Relaxed surfaces of Ba2IrO4 (C2)

Miller indices refer to the conventional cell with roughly a = 10.8 Å, b = 10.1 Å, c = 14.9 Å, beta = 123.7°. A slab's termination, or an adsorbate's site, needn't be the most stable one. Unless it was free, the lattice is the bulk crystal's, which may come from another functional.

A (111) slab (36 Ba, 18 Ir and 72 O atoms), relaxed in r2SCAN with the first 42 atoms held:
126
Lattice="7.4118 0 0 -0.7979 18.003 0 0 0 29.5792" pbc="T T F"
Ba 1.465 1.806 13.02
Ba 6.88 9.026 13.039
Ba 2.37 12.677 13.025
Ba 5.228 16.361 12.978
Ba 4.211 5.437 13.131
O 0.245 14.84 13.089
O 2.835 17.958 13.072
O 6.594 3.84 13.179
O 1.657 6.864 13.189
O 4.656 10.905 13.181
O 3.887 2.804 13.848
O 1.987 9.761 13.776
O -0.121 11.995 13.787
O 6.273 0.995 13.896
O 5.026 13.822 13.946
O 4.288 7.986 13.955
Ir 4.321 0.887 14.695
Ir 5.828 2.872 14.748
Ir 2.319 7.898 14.73
Ir 3.825 9.846 14.693
Ir 5.465 11.963 14.706
Ir -0.404 13.883 14.695
Ba 1.678 16.295 14.659
Ba 0.401 5.358 14.887
O 1.424 13.872 15.424
O 2.491 0.748 15.481
O 0.48 7.868 15.46
O 5.685 10.095 15.464
O 3.604 11.707 15.459
O 3.946 17.121 15.498
O 0.22 2.906 15.584
O 5.439 4.642 15.579
O 2.7 6.187 15.627
O -0.664 15.636 15.557
Ba 0.96 10.901 16.089
Ba 7.21 0.216 16.293
O 5.067 1.836 16.424
O 3.046 8.999 16.381
O 6.276 12.831 16.381
Ba 2.868 3.359 16.53
Ba 5.342 7.462 16.565
Ba 4.082 14.499 16.601
O 1.511 2.111 7.944
O 4.167 5.415 7.982
O 2.213 12.359 8.028
O 7 9.132 8.073
O 5.19 16.258 8.127
Ba 6.575 3.715 8.199
Ba 0.048 14.603 8.188
Ba 2.929 17.888 8.181
Ba 1.907 7.265 8.272
Ba 4.612 10.74 8.351
O 2.539 15.176 8.805
O 0.421 17.325 8.805
O 6.275 1.187 8.9
O 6.827 6.316 8.861
O 4.359 8.161 8.945
O 4.891 13.322 8.918
Ba 2.973 3.653 9.246
Ba 0.817 10.815 9.418
Ir 0.903 1.243 9.568
Ir 4.843 6.232 9.624
Ir 2.861 13.265 9.608
Ir 4.389 15.185 9.641
Ir 5.983 17.338 9.641
Ir 6.349 8.214 9.668
O 2.766 1.241 10.261
O 0.992 13.285 10.313
O 0.664 3.057 10.357
O 5.239 4.395 10.351
O 2.983 6.068 10.381
O 0.81 8.341 10.41
O 3.129 11.471 10.444
O 6.259 15.467 10.412
O 4.117 17.057 10.409
O 5.96 10.008 10.501
Ba 1.497 16.276 11.124
O 0.191 0.227 11.315
Ba 0.328 5.558 11.275
O 3.586 14.318 11.327
O 5.612 7.166 11.394
Ba 5.338 1.861 11.523
Ba 3.349 8.768 11.501
Ba 5.915 12.844 11.513
Ba 4.719 10.994 18.032
Ba 3.682 0.064 18.09
Ba 6.354 3.635 18.117
Ba 1.85 7.333 18.083
Ba 0.135 14.43 18.073
O 2.259 12.468 18.23
O 4.13 5.504 18.254
O -0.165 9.558 18.257
O 5.334 16.552 18.296
O 1.026 1.402 18.358
O 2.585 15.424 18.841
O 1.43 4.377 18.851
O 6.807 6.602 18.858
O 3.709 2.594 19.004
O 4.552 8.426 18.97
O 4.979 13.618 18.956
Ir 3.007 13.507 19.742
Ir 1.727 2.524 19.815
Ir 3.273 4.471 19.77
Ir 4.967 6.557 19.772
Ir 6.536 8.491 19.766
Ir 4.524 15.519 19.779
Ba 1.096 10.968 20.08
Ba 7.228 0.024 20.255
O 7.288 2.591 20.527
O 5.156 4.688 20.517
O 3.076 6.346 20.496
O 0.966 8.432 20.481
O 1.15 13.519 20.515
O 6.079 10.249 20.635
O 3.519 11.749 20.569
O 6.342 15.48 20.613
O 3.978 17.296 20.574
O 2.23 0.799 20.728
Ba 0.42 5.518 21.124
Ba 5.782 12.989 21.347
Ba 1.747 16.004 21.306
Ba 4.423 2.028 21.423
O 2.427 3.631 21.422
O 5.828 7.429 21.403
Ba 3.86 9.051 21.372
O 3.748 14.497 21.416

A (001) slab (24 Ba, 12 Ir and 48 O atoms), relaxed in r2SCAN:
84
Lattice="10.1125 0 0 0 10.8386 0 0 0 28.1637" pbc="T T F"
Ba 2.724 1.117 8.138
O 4.115 7.652 8.103
O 8.477 0.175 8.501
O 5.347 4.311 8.678
O 2.853 5.22 8.657
Ir 4.813 6.034 8.892
Ba 6.691 1.942 9.137
O 1.134 10.35 9.15
Ir 9.96 1.002 9.267
O 6.473 6.903 9.255
Ba 1.889 7.449 9.277
Ba 0.325 4.361 9.356
Ba 5.335 9.149 9.703
O 4.387 0.853 9.996
O 1.5 2.107 9.957
O 8.937 2.437 10.017
O 9.399 6.443 10.29
Ba 8.84 9.124 10.438
O 4.191 6.975 10.53
Ba 3.502 3.786 10.705
O 6.822 10.834 11.165
O 6.079 2.785 11.538
O 1.567 5.387 11.524
Ba 6.915 5.687 11.644
O 1.042 8.279 11.621
Ba 1.95 0.167 11.747
Ir 5.222 0.881 11.89
Ir 0.054 6.455 12.107
O 4.474 9.922 12.169
O 9.275 4.785 12.596
Ba 8.516 2.217 12.75
O 8.515 7.629 12.734
O 3.584 1.841 12.8
O 9.518 10.427 12.95
O 4.36 4.761 12.973
Ba 3.398 7.562 12.988
Ir 5.197 2.916 13.353
Ir 0.103 8.551 13.41
O 5.997 1.107 13.802
O 6.704 4.12 14.016
Ba 6.786 9.505 14.002
O 0.849 6.763 14.059
O 5.905 7.001 14.104
O 1.648 9.643 14.148
Ba 1.73 4.258 14.161
O 0.94 1.818 14.362
Ir 0.14 0.008 14.811
Ir 5.159 5.212 14.754
O 4.462 3.337 15.214
Ba 8.455 6.201 15.176
O 9.416 9.002 15.191
Ba 3.46 0.708 15.414
O 8.64 1.084 15.364
O 3.459 6.134 15.429
O 4.218 8.978 15.567
O 9.531 3.841 15.995
Ir 5.11 7.308 16.057
Ir 0.166 2.043 16.274
Ba 7.007 2.758 16.417
O 6.098 5.485 16.542
Ba 1.859 8.076 16.52
O 1.023 0.139 16.626
O 6.624 8.376 16.64
O 1.765 2.929 16.998
Ba 8.558 9.977 17.459
O 9.247 6.789 17.633
Ba 3.784 4.639 17.725
O 4.342 7.32 17.874
O 3.881 0.487 18.146
O 6.556 0.818 18.207
O 9.443 2.071 18.168
Ba 0.279 4.614 18.461
Ba 5.381 9.403 18.808
Ir 4.904 1.923 18.897
Ba 6.945 6.314 18.887
O 1.417 6.86 18.909
Ba 1.635 0.983 19.027
O 6.19 3.414 19.014
Ir 9.869 7.729 19.272
O 7.909 8.544 19.506
O 0.291 9.452 19.486
O 3.421 2.75 19.663
Ba 7.78 1.808 20.025
O 9.171 6.111 20.061

A (111) slab (36 Ba, 18 Ir and 72 O atoms), relaxed in r2SCAN with the first 50 atoms held:
126
Lattice="7.4118 0 0 -0.7979 18.003 0 0 0 30.997" pbc="T T F"
Ba 1.473 16.276 12.466
Ba 0.311 5.591 12.67
O 0.175 0.202 12.758
O 5.58 7.21 12.801
O 3.559 14.373 12.758
Ba 3.381 8.734 12.907
Ba 5.855 12.836 12.941
Ba 5.393 1.87 12.978
Ba 5.228 16.361 14.432
Ba 1.465 1.806 14.474
Ba 6.88 9.026 14.494
Ba 2.37 12.677 14.479
O 0.245 14.84 14.543
O 2.835 17.958 14.526
O 6.594 3.84 14.633
Ba 4.211 5.437 14.586
O 1.657 6.864 14.644
O 4.656 10.905 14.636
O 1.987 9.761 15.23
O -0.121 11.995 15.242
O 3.887 2.804 15.302
O 6.273 0.995 15.35
O 4.288 7.986 15.409
O 5.026 13.822 15.401
Ir 4.321 0.887 16.149
Ir 3.825 9.846 16.147
Ir -0.404 13.883 16.15
Ba 1.678 16.295 16.114
Ir 5.828 2.872 16.203
Ir 2.319 7.898 16.184
Ir 5.465 11.963 16.16
Ba 0.401 5.358 16.341
O 2.491 0.748 16.936
O 0.48 7.868 16.915
O 5.685 10.095 16.919
O 3.604 11.707 16.913
O 1.424 13.872 16.879
O 0.22 2.906 17.039
O 5.439 4.642 17.033
O -0.664 15.636 17.012
O 3.946 17.121 16.952
O 2.7 6.187 17.082
Ba 0.96 10.901 17.543
Ba 7.21 0.216 17.748
O 3.046 8.999 17.836
O 6.276 12.831 17.836
O 5.067 1.836 17.878
Ba 2.868 3.359 17.984
Ba 5.342 7.462 18.019
Ba 4.082 14.499 18.056
Ba 5.584 7.301 8.226
O 4.165 5.507 9.205
O 1.524 2.118 9.338
O 6.993 9.058 9.284
O 2.204 12.363 9.408
O 5.182 16.27 9.512
Ba 0.015 14.634 9.617
Ba 2.934 17.886 9.619
Ba 6.683 3.521 9.666
Ba 1.889 7.28 9.791
Ba 4.495 10.948 9.821
O 6.836 6.302 10.191
O 2.531 15.187 10.227
O 0.405 17.339 10.232
O 6.282 1.163 10.337
O 4.334 8.202 10.265
O 4.863 13.37 10.352
Ba 3.021 3.625 10.647
Ba 0.773 10.857 10.798
Ir 0.932 1.246 11.015
Ir 4.807 6.208 11.031
Ir 2.812 13.286 11.043
Ir 6.36 8.273 11.077
Ir 4.391 15.239 11.072
Ir 5.956 17.308 11.074
O 2.804 1.263 11.687
O 0.928 13.278 11.712
O 0.706 3.101 11.79
O 5.26 4.408 11.764
O 2.95 6.063 11.777
O 0.813 8.369 11.821
O 5.931 10.038 11.896
O 3.074 11.453 11.876
O 6.262 15.451 11.86
O 4.087 17.095 11.856
Ba 1.838 7.368 19.541
Ba 3.679 0.064 19.564
Ba 6.333 3.641 19.605
Ba 4.769 10.994 19.551
Ba 0.178 14.355 19.561
O 4.089 5.513 19.687
O -0.078 9.455 19.667
O 2.322 12.426 19.704
O 5.33 16.611 19.739
O 1.012 1.403 19.809
O 1.38 4.394 20.306
O 2.572 15.458 20.296
O 6.698 6.649 20.367
O 4.509 8.498 20.436
O 5.006 13.679 20.38
O 3.695 2.596 20.464
Ir 3.234 4.49 21.188
Ir 4.851 6.634 21.203
Ir 6.48 8.571 21.199
Ir 3.06 13.511 21.175
Ir 4.551 15.545 21.207
Ir 1.697 2.538 21.258
Ba 7.245 0.013 21.733
Ba 1.545 10.664 21.742
O 2.963 6.343 21.848
O 5.092 4.748 21.94
O 0.819 8.269 21.936
O 6.358 10.347 21.918
O 7.261 2.585 21.965
O 3.717 11.864 21.963
O 1.238 13.389 21.99
O 6.392 15.464 22.005
O 3.983 17.311 22.039
O 2.231 0.831 22.177
Ba 0.426 5.672 22.616
O 5.677 7.568 22.702
O 2.386 3.675 22.831
Ba 5.915 12.892 22.773
O 3.828 14.493 22.817
Ba 1.784 15.953 22.767
Ba 4.406 2.045 22.882

A (010) slab (36 Ba, 18 Ir and 72 O atoms), relaxed in r2SCAN with the first 50 atoms held:
126
Lattice="10.8386 0 0 -2.4947 12.3637 0 0 0 30.9016" pbc="T T F"
Ba 5.419 0 12.889
Ba 2.1 5.174 12.956
Ba 6.244 7.19 12.956
O 0 0 13.076
O 7.514 4.725 13.102
O 0.83 7.638 13.102
Ba 9.112 2.331 13.432
Ba -0.768 10.033 13.432
O 4.683 4.65 13.925
O 3.661 7.714 13.925
O 2.806 0.225 14.036
O 1.235 2.521 14.026
O -0.528 5.078 14.016
O 8.872 7.285 14.016
O 7.109 9.843 14.026
O 5.538 12.139 14.036
O 6.11 2.309 14.122
O 2.234 10.055 14.122
Ir 1.031 0.701 14.815
Ir 6.385 4.139 14.798
Ir 8.47 5.45 14.771
Ir -0.126 6.914 14.771
Ir 1.959 8.225 14.798
Ir 7.313 11.662 14.815
Ba 3.65 2.509 14.918
Ba 4.694 9.855 14.918
O 6.689 6.096 15.538
O 1.655 6.268 15.538
O 10.014 1.208 15.689
O 8.232 3.636 15.705
O 0.112 8.727 15.705
O -1.67 11.156 15.689
O -1.247 6.182 16.295
O 1.975 1.332 16.447
O 5.395 3.617 16.417
O 2.949 8.747 16.417
O 6.369 11.031 16.447
Ba 0.233 3.685 16.46
Ba 4.172 6.182 16.492
Ba 8.111 8.678 16.46
Ba 7.297 1.287 16.594
Ba 1.047 11.077 16.594
Ba 0 0 17.945
Ba 7.519 5.174 18.013
Ba 0.825 7.19 18.013
O 5.419 0 18.132
O 2.094 4.725 18.158
O 6.25 7.638 18.158
Ba 3.692 2.331 18.488
Ba 4.651 10.033 18.488
O 2.083 4.727 8.16
Ba 7.629 5.434 8.172
Ba 0.715 6.93 8.172
O 6.261 7.637 8.16
O 5.419 0 8.383
Ba 3.61 2.354 8.389
Ba 4.734 10.009 8.389
O -0.738 4.733 8.867
O 9.082 7.631 8.867
O 4.892 5.048 9.038
O 3.452 7.316 9.038
O 2.721 0.034 9.119
O 0.971 2.322 9.065
O 6.66 2.491 9.093
O 1.684 9.873 9.093
O 7.373 10.042 9.065
O 5.623 12.329 9.119
Ba 9.297 2.173 9.205
Ba -0.954 10.19 9.205
Ir 0.958 4.125 9.774
Ir 3.051 5.463 9.771
Ir 5.293 6.9 9.771
Ir 7.386 8.239 9.774
Ir 6.494 0.693 9.879
Ir 1.85 11.67 9.879
O 1.25 6.121 10.552
O 7.094 6.242 10.552
O 4.617 1.254 10.661
O 2.796 3.642 10.683
O 5.548 8.722 10.683
O 3.727 11.11 10.661
O -0.193 3.451 11.203
O 8.537 8.913 11.203
O 7.579 1.353 11.349
O 4.172 6.182 11.301
O 0.765 11.011 11.349
Ba 5.723 3.7 11.391
Ba 2.621 8.664 11.391
Ba 1.819 1.278 11.502
Ba -1.247 6.182 11.479
Ba 6.525 11.085 11.502
O 4.908 4.992 18.991
O 3.436 7.372 18.991
O -0.886 4.593 19.097
O 9.23 7.771 19.097
O 6.686 2.512 19.233
O 1.658 9.851 19.233
O 8.239 0.194 19.279
O 0.664 2.227 19.289
O 7.68 10.137 19.289
O 0.105 12.169 19.279
Ir 3.098 5.517 19.796
Ir 5.246 6.847 19.796
Ir 0.921 4.144 19.905
Ir 7.423 8.22 19.905
Ir 6.453 0.695 19.961
Ir 1.891 11.669 19.961
Ba 9.098 2.48 20.35
Ba -0.754 9.883 20.35
O 1.297 6.159 20.547
O 7.047 6.205 20.547
O 2.861 3.694 20.671
O 5.483 8.67 20.671
O 4.574 1.267 20.8
O 3.77 11.096 20.8
Ba 5.538 3.923 21.229
Ba -1.247 6.182 21.201
Ba 2.806 8.44 21.229
Ba 1.888 1.563 21.378
O 4.172 6.182 21.408
Ba 6.456 10.8 21.378
O 7.245 1.238 21.741
O 0.056 3.626 21.651
O 8.288 8.738 21.651
O 1.099 11.126 21.741
Ba 5.419 0 22.836

A (11-1) slab (24 Ba, 12 Ir and 48 O atoms), relaxed in r2SCAN with the first 32 atoms held:
84
Lattice="7.4118 0 0 -1.824 12.4802 0 0 0 30.3619" pbc="T T F"
O 6.891 2.368 12.308
O -0.416 7.396 12.355
O 4.315 0.969 12.646
Ba -1.386 10.023 13.135
O 5.599 4.942 13.194
Ba 1.622 1.32 13.551
O 2.968 3.667 13.662
Ir 3.63 5.521 13.716
O 4.357 7.505 13.78
O 6.568 0.035 13.982
O 1.791 6.099 14.165
Ba 2.476 11.353 14.166
O 1.043 9.229 14.438
Ba 5.522 2.79 14.789
Ba -0.759 6.761 15.137
O 0.134 11.7 15.225
O 4.011 5.257 15.629
O 5.824 9.335 15.764
Ba 1.712 4.172 15.874
O 0.493 1.9 16.117
Ba 3.168 7.92 16.161
Ir 0.394 9.98 16.15
O 2.222 10.567 16.583
Ba 4.88 11.889 16.757
O 6.75 4.32 16.858
O 0.676 8.144 17.159
O 5.198 1.843 17.348
Ba 2.776 0.59 17.679
O 5.454 7.017 17.694
Ir -1.149 8.873 17.718
Ir -0.273 2.615 17.816
O -0.338 10.74 17.987
Ba 1.632 2.988 7.94
O 2.765 9.067 8.092
O 0.195 10.467 8.18
O -0.659 7.976 8.454
Ir 1.056 8.909 8.517
O 3.328 4.324 8.809
O 0.936 0.691 8.913
Ba 3.965 6.626 8.907
Ba 5.239 10.826 9.469
O -0.208 3.2 9.603
O 1.39 7.357 9.765
O 5.714 0.772 10.124
Ba 1.298 12.127 10.3
O 6.093 6.036 10.428
Ir -0.448 7.948 10.396
Ir 0.209 1.551 10.489
O 2.011 2.213 10.835
Ba 4.545 3.314 10.897
O 5.018 8.331 10.983
O 0.148 9.726 11.114
Ba 0.85 4.749 11.525
O -1.196 12.285 11.548
O 3.337 5.841 11.679
O 3.602 11.013 11.836
Ir 6.117 0.406 12.092
Ir 5.181 6.633 12.104
Ba 2.231 8.305 12.224
Ba 4.415 4.607 18.14
O 1.562 3.323 18.318
O 4.411 9.325 18.388
O 2.881 6.925 18.572
O 0.127 0.848 18.864
Ba 0.546 5.955 19.183
Ba 1.881 9.474 19.278
Ir 5.613 1.397 19.516
Ir 4.596 7.583 19.477
O 3.045 12 19.474
O 6.367 3.374 19.619
O -0.893 8.376 19.669
Ba 5.556 11.058 20.231
O 3.767 1.853 20.26
Ba 1.282 2.544 20.689
O 5.139 6.039 20.702
O 4.053 8.423 21.239
O 2.555 4.716 21.284
Ir 3.219 6.553 21.31
O 6.196 1.099 21.409
O 1.401 7.142 21.535
O 0.293 10.605 21.545
Ba 4.895 3.728 21.696
Ba 2.142 12.187 21.815
Ba -0.605 8.271 22.166
